Relaxed structures: NaBiF4

In NaBiF4, every Na atom was replaced by K, Cs or Tl. Each began in the structure of NaBiF4, and the atoms and the lattice relaxed within its symmetry.

NaBiF4 (P4/mmm), relaxed in PBEsol (Quantum ESPRESSO):
{"group": "P4/mmm", "cell": {"a": 3.916, "c": 5.571}, "sites": [["Bi", "1d", 0.5, 0.5, 0.5], ["F", "4i", 0, 0.5, 0.2607], ["Na", "1a", 0, 0, 0]]}

NaBiF4 (P4/mmm), relaxed in r2SCAN (VASP):
{"group": "P4/mmm", "cell": {"a": 3.919, "c": 5.516}, "sites": [["Bi", "1d", 0.5, 0.5, 0.5], ["F", "4i", 0, 0.5, 0.2581], ["Na", "1a", 0, 0, 0]]}

NaBiF4 (P4/mmm), relaxed in AM05 (ABINIT):
{"group": "P4/mmm", "cell": {"a": 3.937, "c": 5.638}, "sites": [["Bi", "1d", 0.5, 0.5, 0.5], ["F", "4i", 0, 0.5, 0.2636], ["Na", "1a", 0, 0, 0]]}

NaBiF4 (P4/mmm), relaxed in SCAN (VASP):
{"group": "P4/mmm", "cell": {"a": 3.909, "c": 5.489}, "sites": [["Bi", "1d", 0.5, 0.5, 0.5], ["F", "4i", 0, 0.5, 0.257], ["Na", "1a", 0, 0, 0]]}

NaBiF4 (P4/mmm), relaxed in LDA (SIESTA):
{"group": "P4/mmm", "cell": {"a": 3.881, "c": 5.433}, "sites": [["Bi", "1d", 0.5, 0.5, 0.5], ["F", "4i", 0, 0.5, 0.2534], ["Na", "1a", 0, 0, 0]]}

KBiF4 (P4/mmm), relaxed in PBEsol (Quantum ESPRESSO):
{"group": "P4/mmm", "cell": {"a": 3.975, "c": 6.175}, "sites": [["Bi", "1d", 0.5, 0.5, 0.5], ["F", "4i", 0, 0.5, 0.2868], ["K", "1a", 0, 0, 0]]}

KBiF4 (P4/mmm), relaxed in r2SCAN (VASP):
{"group": "P4/mmm", "cell": {"a": 3.984, "c": 6.183}, "sites": [["Bi", "1d", 0.5, 0.5, 0.5], ["F", "4i", 0, 0.5, 0.2872], ["K", "1a", 0, 0, 0]]}

KBiF4 (P4/mmm), relaxed in SCAN (VASP):
{"group": "P4/mmm", "cell": {"a": 3.975, "c": 6.159}, "sites": [["Bi", "1d", 0.5, 0.5, 0.5], ["F", "4i", 0, 0.5, 0.2865], ["K", "1a", 0, 0, 0]]}

KBiF4 (P4/mmm), relaxed in LDA (SIESTA):
{"group": "P4/mmm", "cell": {"a": 3.943, "c": 6.001}, "sites": [["Bi", "1d", 0.5, 0.5, 0.5], ["F", "4i", 0, 0.5, 0.2803], ["K", "1a", 0, 0, 0]]}

CsBiF4 (P4/mmm), relaxed in PBEsol (Quantum ESPRESSO):
{"group": "P4/mmm", "cell": {"a": 4.005, "c": 6.944}, "sites": [["Bi", "1d", 0.5, 0.5, 0.5], ["Cs", "1a", 0, 0, 0], ["F", "4i", 0, 0.5, 0.3114]]}

CsBiF4 (P4/mmm), relaxed in r2SCAN (VASP):
{"group": "P4/mmm", "cell": {"a": 4.013, "c": 7.021}, "sites": [["Bi", "1d", 0.5, 0.5, 0.5], ["Cs", "1a", 0, 0, 0], ["F", "4i", 0, 0.5, 0.3134]]}

CsBiF4 (P4/mmm), relaxed in AM05 (ABINIT):
{"group": "P4/mmm", "cell": {"a": 4.029, "c": 7.012}, "sites": [["Bi", "1d", 0.5, 0.5, 0.5], ["Cs", "1a", 0, 0, 0], ["F", "4i", 0, 0.5, 0.3132]]}

CsBiF4 (P4/mmm), relaxed in SCAN (VASP):
{"group": "P4/mmm", "cell": {"a": 4.005, "c": 6.997}, "sites": [["Bi", "1d", 0.5, 0.5, 0.5], ["Cs", "1a", 0, 0, 0], ["F", "4i", 0, 0.5, 0.3129]]}

CsBiF4 (P4/mmm), relaxed in LDA (SIESTA):
{"group": "P4/mmm", "cell": {"a": 3.968, "c": 6.786}, "sites": [["Bi", "1d", 0.5, 0.5, 0.5], ["Cs", "1a", 0, 0, 0], ["F", "4i", 0, 0.5, 0.3067]]}

TlBiF4 (P4/mmm), relaxed in HSE06 (VASP):
{"group": "P4/mmm", "cell": {"a": 4.007, "c": 6.691}, "sites": [["Bi", "1d", 0.5, 0.5, 0.5], ["F", "4i", 0, 0.5, 0.3049], ["Tl", "1a", 0, 0, 0]]}

TlBiF4 (P4/mmm), relaxed in PBEsol (Quantum ESPRESSO):
{"group": "P4/mmm", "cell": {"a": 3.985, "c": 6.576}, "sites": [["Bi", "1d", 0.5, 0.5, 0.5], ["F", "4i", 0, 0.5, 0.3006], ["Tl", "1a", 0, 0, 0]]}

TlBiF4 (P4/mmm), relaxed in r2SCAN (VASP):
{"group": "P4/mmm", "cell": {"a": 3.99, "c": 6.621}, "sites": [["Bi", "1d", 0.5, 0.5, 0.5], ["F", "4i", 0, 0.5, 0.3017], ["Tl", "1a", 0, 0, 0]]}

TlBiF4 (P4/mmm), relaxed in SCAN (VASP):
{"group": "P4/mmm", "cell": {"a": 3.982, "c": 6.599}, "sites": [["Bi", "1d", 0.5, 0.5, 0.5], ["F", "4i", 0, 0.5, 0.3012], ["Tl", "1a", 0, 0, 0]]}

TlBiF4 (P4/mmm), relaxed in LDA (SIESTA):
{"group": "P4/mmm", "cell": {"a": 3.953, "c": 6.429}, "sites": [["Bi", "1d", 0.5, 0.5, 0.5], ["F", "4i", 0, 0.5, 0.2955], ["Tl", "1a", 0, 0, 0]]}
